Relaxed structures from a DFT study of these cases:
- rutile TiO2 with 2 Al for Ti and 1 Mo for Ti in 8 formula units; lowest arrangement found, stress-free
- anatase TiO2 with 2 Al for Ti and 1 Mo for Ti in 8 formula units; lowest arrangement found, stress-free
- α-PbO2-type TiO2 with 2 Al for Ti and 1 Mo for Ti in 8 formula units; lowest arrangement found, stress-free

They can include metastable forms, forms that only their symmetry keeps from distorting, and reference structures, such as a clean host or a free molecule. Many lattices were held, and may come from another functional. Learned potentials proposed many of the starting structures, and made any amorphous part.

A crystal, started in the rutile structure (Al2MoTi5O16), loosely relaxed in PBEsol with the lattice free:
{"group": "Cm", "cell": {"a": 13.381, "b": 6.394, "c": 6.525, "beta": 118.94}, "sites": [["Al", "2a", 0.2551, 0, 0.2575], ["Al", "2a", 0.3793, 0.5, 0.3604], ["Mo", "2a", 0.4977, 0.5, 0.967], ["O", "2a", 0.1242, 0.5, 0.8252], ["O", "2a", 0.1281, 0, 0.9418], ["O", "2a", 0.1307, 0.5, 0.4396], ["O", "2a", 0.1312, 0, 0.3202], ["O", "2a", 0.3757, 0, 0.1796], ["O", "2a", 0.3759, 0, 0.5747], ["O", "2a", 0.3823, 0.5, 0.6725], ["O", "2a", 0.3853, 0.5, 0.0739], ["O", "4b", 0.0013, 0.1941, 0.4964], ["O", "4b", 0.0041, 0.2995, 0.0038], ["O", "4b", 0.2531, 0.1971, 0.7559], ["O", "4b", 0.257, 0.3024, 0.2524], ["Ti", "2a", 0.1221, 0, 0.5895], ["Ti", "2a", 0.1428, 0.5, 0.1578], ["Ti", "2a", 0.2397, 0.5, 0.7596], ["Ti", "2a", 0.3735, 0, 0.8801], ["Ti", "2a", 0.4912, 0, 0.4944]]}

A crystal, started in the rutile structure (Al2MoTi5O16), loosely relaxed in PBEsol with the lattice free:
{"group": "Cm", "cell": {"a": 13.392, "b": 6.387, "c": 6.528, "beta": 118.94}, "sites": [["Al", "2a", 0.1224, 0.5, 0.1151], ["Al", "2a", 0.4976, 0.5, 0.9899], ["Mo", "2a", 0.2518, 0, 0.2788], ["O", "2a", 0.1224, 0, 0.9289], ["O", "2a", 0.1227, 0.5, 0.8188], ["O", "2a", 0.1235, 0, 0.3084], ["O", "2a", 0.126, 0.5, 0.4229], ["O", "2a", 0.366, 0, 0.1758], ["O", "2a", 0.3708, 0, 0.5711], ["O", "2a", 0.376, 0.5, 0.0665], ["O", "2a", 0.3767, 0.5, 0.6742], ["O", "4b", 0.0003, 0.3012, 0.0015], ["O", "4b", 0.245, 0.3012, 0.244], ["O", "4b", 0.2487, 0.1954, 0.7471], ["O", "4b", 0.4979, 0.3033, 0.4923], ["Ti", "2a", 0.0168, 0.5, 0.513], ["Ti", "2a", 0.1303, 0, 0.658], ["Ti", "2a", 0.2599, 0.5, 0.7446], ["Ti", "2a", 0.3797, 0.5, 0.3619], ["Ti", "2a", 0.3853, 0, 0.9054]]}

A crystal, started in the rutile structure (2 Al, 1 Mo, 16 O and 5 Ti atoms), loosely relaxed in PBEsol with the lattice free:
24
Lattice="4.5468 4.5462 0.004 4.5875 -4.587 0.0001 -4.5698 0.0178 -5.848" pbc="T T T"
Ti 0.074 0.087 -5.751
Ti 2.157 -2.423 -4.462
O 0.907 -0.893 -4.394
O -0.897 0.912 -4.391
Ti 2.412 2.404 -4.389
O 3.7 0.882 -4.333
O 0.88 3.7 -4.331
O 1.418 -3.167 -2.894
O 3.195 -1.39 -2.879
Mo 4.504 -0.093 -2.875
Ti 0.102 0.101 -2.875
O 1.405 1.405 -2.91
O 3.168 3.169 -2.905
O 3.68 -3.672 -1.456
O 0.912 -0.904 -1.455
O 5.5 -0.915 -1.535
O 3.673 0.912 -1.536
Al 2.292 2.287 -1.492
Al 2.276 -2.307 -1.438
O 3.193 -1.391 -0.051
O 1.389 1.39 -0.066
Ti 4.455 4.462 -0.085
O 5.955 1.37 -0.02
O 3.148 3.149 -0.021

A crystal, started in the rutile structure (Al2MoTi5O16), loosely relaxed in PBEsol with the lattice free:
{"group": "Imm2", "cell": {"a": 6.362, "b": 11.708, "c": 6.534}, "sites": [["Al", "4d", 0, 0.1243, 0.9915], ["Mo", "2b", 0, 0.5, 0.5223], ["O", "4c", 0.1939, 0.5, 0.9968], ["O", "4c", 0.1971, 0, 0.9961], ["O", "4d", 0, 0.1238, 0.296], ["O", "4d", 0, 0.1252, 0.6922], ["O", "4d", 0, 0.3786, 0.3045], ["O", "4d", 0, 0.3787, 0.6933], ["O", "8e", 0.1952, 0.2463, 0.9961], ["Ti", "2a", 0, 0, 0.5021], ["Ti", "4d", 0, 0.2388, 0.4863], ["Ti", "4d", 0, 0.3709, 0.0182]]}

A crystal, started in the rutile structure (Al2MoTi5O16), loosely relaxed in PBEsol with the lattice free:
{"group": "Cm", "cell": {"a": 13.413, "b": 6.374, "c": 6.537, "beta": 119.08}, "sites": [["Al", "2a", 0.2538, 0, 0.2602], ["Al", "2a", 0.3737, 0, 0.8822], ["Mo", "2a", 0.4981, 0.5, 0.9656], ["O", "2a", 0.122, 0.5, 0.8257], ["O", "2a", 0.1245, 0.5, 0.4318], ["O", "2a", 0.1266, 0, 0.9408], ["O", "2a", 0.1275, 0, 0.3172], ["O", "2a", 0.3731, 0, 0.1795], ["O", "2a", 0.3733, 0, 0.5772], ["O", "2a", 0.3778, 0.5, 0.6782], ["O", "2a", 0.3806, 0.5, 0.0714], ["O", "4b", 0.002, 0.1934, 0.5028], ["O", "4b", 0.2504, 0.3017, 0.2513], ["O", "4b", 0.2526, 0.1974, 0.7567], ["O", "4b", 0.4967, 0.2002, 0.9978], ["Ti", "2a", 0.1319, 0, 0.6012], ["Ti", "2a", 0.1333, 0.5, 0.1481], ["Ti", "2a", 0.2343, 0.5, 0.7491], ["Ti", "2a", 0.3794, 0.5, 0.3539], ["Ti", "2a", 0.4843, 0, 0.4904]]}

A crystal, started in the rutile structure (Al2MoTi5O16), relaxed in PBEsol with the lattice free:
{"group": "Imm2", "cell": {"a": 6.378, "b": 11.71, "c": 6.558}, "sites": [["Al", "4d", 0, 0.2572, 0.4928], ["Mo", "2a", 0, 0, 0.5422], ["O", "4c", 0.1932, 0, 0.0031], ["O", "4c", 0.2033, 0.5, 0.0014], ["O", "4d", 0, 0.1259, 0.3164], ["O", "4d", 0, 0.1275, 0.6922], ["O", "4d", 0, 0.3728, 0.6932], ["O", "4d", 0, 0.3746, 0.3002], ["O", "8e", 0.1993, 0.2483, 0.9999], ["Ti", "2b", 0, 0.5, 0.4659], ["Ti", "4d", 0, 0.1252, 0.0383], ["Ti", "4d", 0, 0.3663, 0.9715]]}

A crystal, started in the rutile structure (Al2MoTi5O16), relaxed in r2SCAN+rVV10 with the lattice free:
{"group": "Imm2", "cell": {"a": 6.361, "b": 11.738, "c": 6.534}, "sites": [["Al", "4d", 0, 0.2574, 0.4923], ["Mo", "2a", 0, 0, 0.5437], ["O", "4c", 0.1933, 0, 0.0034], ["O", "4c", 0.2038, 0.5, 0.9999], ["O", "4d", 0, 0.127, 0.3168], ["O", "4d", 0, 0.1273, 0.6929], ["O", "4d", 0, 0.3722, 0.6925], ["O", "4d", 0, 0.3745, 0.2997], ["O", "8e", 0.2001, 0.2482, 0.9998], ["Ti", "2b", 0, 0.5, 0.4668], ["Ti", "4d", 0, 0.1254, 0.0385], ["Ti", "4d", 0, 0.366, 0.9723]]}

A crystal, started in the rutile structure (Al2MoTi5O16), relaxed in LDA with the lattice free:
{"group": "Imm2", "cell": {"a": 6.338, "b": 11.628, "c": 6.456}, "sites": [["Al", "4d", 0, 0.2569, 0.4939], ["Mo", "2a", 0, 0, 0.5422], ["O", "4c", 0.1934, 0, 0.9992], ["O", "4c", 0.2029, 0.5, 0.0041], ["O", "4d", 0, 0.1245, 0.3158], ["O", "4d", 0, 0.1294, 0.6931], ["O", "4d", 0, 0.3739, 0.2988], ["O", "4d", 0, 0.3744, 0.6932], ["O", "8e", 0.1999, 0.2482, 0.9996], ["Ti", "2b", 0, 0.5, 0.4691], ["Ti", "4d", 0, 0.1252, 0.0335], ["Ti", "4d", 0, 0.3667, 0.9765]]}

A crystal, started in the columbite structure (2 Al, 1 Mo, 16 O and 5 Ti atoms), loosely relaxed in PBEsol with the lattice free:
24
Lattice="-0.0071 0.0021 4.8466 4.4647 5.4253 -0.0042 -4.5485 5.4946 0.0089" pbc="T T T"
O -1.253 2.118 0.421
O 3.453 4.825 0.405
O -1.264 7.555 0.421
O -1.077 4.877 0.453
Ti -2.44 3.727 1.25
Al -0.005 6.278 1.235
Ti -0.154 0.991 1.316
Ti 2.242 3.787 1.323
O 1.107 7.544 2.038
O 1.233 2.125 2.121
O -3.56 4.873 2.094
O 0.974 4.871 2.096
O -1.27 3.435 2.847
O -1.109 6.179 2.825
O 3.41 6.095 2.875
O -1.298 8.877 2.912
Mo -2.222 7.282 3.714
Ti 2.029 7.321 3.657
Al -0.098 10.111 3.676
Ti -0.062 4.457 3.756
O 1.202 3.352 4.543
O 0.93 6.121 4.496
O -3.487 6.176 4.453
O 1.101 8.886 4.461

A crystal, started in the columbite structure (2 Al, 1 Mo, 16 O and 5 Ti atoms), loosely relaxed in PBEsol with the lattice free:
24
Lattice="0.0019 0.0079 4.8358 4.5405 5.5006 0.0106 -4.4867 5.4561 0.007" pbc="T T T"
O -1.249 2.142 0.336
O -1.017 4.848 0.393
O 3.504 4.879 0.383
O -1.158 7.558 0.425
Ti 0.17 0.914 1.17
Al -2.22 3.648 1.19
Ti 2.262 3.741 1.2
Al -0.061 6.271 1.238
O 1.229 2.127 2.019
O -3.45 4.84 2.009
O 1.048 4.898 2.028
O 1.264 7.615 2.087
O -1.255 3.374 2.768
O -0.973 6.143 2.827
O 3.47 6.183 2.84
O -1.158 8.889 2.822
Ti -0.097 4.486 3.634
Mo 2.236 7.248 3.624
Ti 0.108 9.989 3.641
Ti -2.089 7.327 3.684
O 1.253 3.442 4.436
O -3.449 6.138 4.413
O 1.066 6.205 4.505
O 1.293 8.888 4.492

A crystal, started in the columbite structure (Al2MoTi5O16), relaxed in PBEsol with the lattice free:
{"group": "C2", "cell": {"a": 9.029, "b": 10.948, "c": 4.841, "beta": 90.13}, "sites": [["Al", "2a", 0, 0.572, 0], ["Al", "2b", 0, 0.9189, 0.5], ["Mo", "2a", 0, 0.0906, 0], ["O", "4c", 0.1114, 0.941, 0.1772], ["O", "4c", 0.1114, 0.0543, 0.6804], ["O", "4c", 0.1124, 0.5587, 0.6735], ["O", "4c", 0.1156, 0.4404, 0.1681], ["O", "4c", 0.132, 0.1885, 0.167], ["O", "4c", 0.1329, 0.6875, 0.1572], ["O", "4c", 0.1334, 0.8078, 0.6642], ["O", "4c", 0.1372, 0.3071, 0.6723], ["Ti", "2b", 0, 0.4095, 0.5], ["Ti", "4c", 0.2248, 0.6687, 0.4865], ["Ti", "4c", 0.2415, 0.8407, 0.9993]]}

A crystal, started in the columbite structure (Al2MoTi5O16), loosely relaxed in r2SCAN+rVV10 with the lattice free:
{"group": "C2", "cell": {"a": 9.014, "b": 10.936, "c": 4.838, "beta": 90.13}, "sites": [["Al", "2a", 0, 0.572, 0], ["Al", "2b", 0, 0.9189, 0.5], ["Mo", "2a", 0, 0.0915, 0], ["O", "4c", 0.1115, 0.9413, 0.1787], ["O", "4c", 0.1115, 0.0538, 0.6809], ["O", "4c", 0.1125, 0.5582, 0.6747], ["O", "4c", 0.1158, 0.441, 0.1678], ["O", "4c", 0.1319, 0.1887, 0.1682], ["O", "4c", 0.132, 0.6874, 0.1567], ["O", "4c", 0.1326, 0.808, 0.6633], ["O", "4c", 0.1369, 0.3063, 0.6731], ["Ti", "2b", 0, 0.4096, 0.5], ["Ti", "4c", 0.2243, 0.6684, 0.4856], ["Ti", "4c", 0.2409, 0.8412, 0.9988]]}

A crystal, started in the columbite structure (Al2MoTi5O16), loosely relaxed in LDA with the lattice free:
{"group": "C2", "cell": {"a": 8.953, "b": 10.838, "c": 4.807, "beta": 90.16}, "sites": [["Al", "2a", 0, 0.5719, 0], ["Al", "2b", 0, 0.919, 0.5], ["Mo", "2a", 0, 0.0905, 0], ["O", "4c", 0.1112, 0.9416, 0.1768], ["O", "4c", 0.112, 0.0547, 0.679], ["O", "4c", 0.1125, 0.5582, 0.6735], ["O", "4c", 0.1157, 0.4405, 0.1683], ["O", "4c", 0.1326, 0.6878, 0.156], ["O", "4c", 0.133, 0.8079, 0.6635], ["O", "4c", 0.133, 0.1891, 0.1683], ["O", "4c", 0.1373, 0.3065, 0.6727], ["Ti", "2b", 0, 0.4098, 0.5], ["Ti", "4c", 0.2256, 0.6685, 0.4861], ["Ti", "4c", 0.2413, 0.8399, 0.9985]]}
